Relaxed structures from a DFT study of gaseous Ta(SH); name: (sulfanyl)tantalum

They can include metastable forms and fragments. An ion may have rearranged or come apart. Learned potentials proposed many of the starting structures.

The neutral form of Ta(SH) (1 H, 1 S and 1 Ta atoms, triplet), relaxed in ωB97X-D3(BJ):
3
pbc="F F F"
Ta 0.479 -1.08 1.171
S -0.746 0.211 -0.284
H 0.267 0.869 -0.887

The cation of Ta(SH) (1 H, 1 S and 1 Ta atoms, charge +1, quartet), relaxed in ωB97X-D3(BJ):
3
pbc="F F F"
Ta 0.476 -1.08 1.102
S -0.76 0.232 -0.247
H 0.283 0.848 -0.855

The anion of Ta(SH) (1 H, 1 S and 1 Ta atoms, charge -1, quartet), relaxed in ωB97X-D3(BJ):
3
pbc="F F F"
Ta 0.508 -1.169 1.193
S -0.766 0.272 -0.288
H 0.258 0.897 -0.905
